Relaxed crystal structures

LiF (Fm-3m), relaxed in r2SCAN+rVV10:
{"group": "Fm-3m", "cell": {"a": 3.974}, "sites": [["Li", "4a", 0, 0, 0], ["F", "4b", 0.5, 0.5, 0.5]]}

RbF (Fm-3m), relaxed in r2SCAN+rVV10:
{"group": "Fm-3m", "cell": {"a": 5.589}, "sites": [["Rb", "4a", 0, 0, 0], ["F", "4b", 0.5, 0.5, 0.5]]}

LiCl (F-43m), relaxed in r2SCAN+rVV10:
{"group": "F-43m", "cell": {"a": 5.435}, "sites": [["Li", "4a", 0, 0, 0], ["Cl", "4c", 0.25, 0.25, 0.25]]}

LiCl (I-43d), relaxed in r2SCAN+rVV10:
{"group": "I-43d", "cell": {"a": 7.781}, "sites": [["Li", "12a", 0.375, 0, 0.25], ["Cl", "12b", 0.875, 0, 0.25]]}

RbF (I41/amd), relaxed in r2SCAN+rVV10:
{"group": "I4_1/amd", "origin": 2, "cell": {"a": 3.888, "c": 22.738}, "sites": [["Rb", "8e", 0, 0.25, 0.1864], ["F", "8e", 0, 0.25, 0.0655]]}

NaCl (Fm-3m), relaxed in r2SCAN+rVV10:
{"group": "Fm-3m", "cell": {"a": 5.568}, "sites": [["Na", "4a", 0, 0, 0], ["Cl", "4b", 0.5, 0.5, 0.5]]}
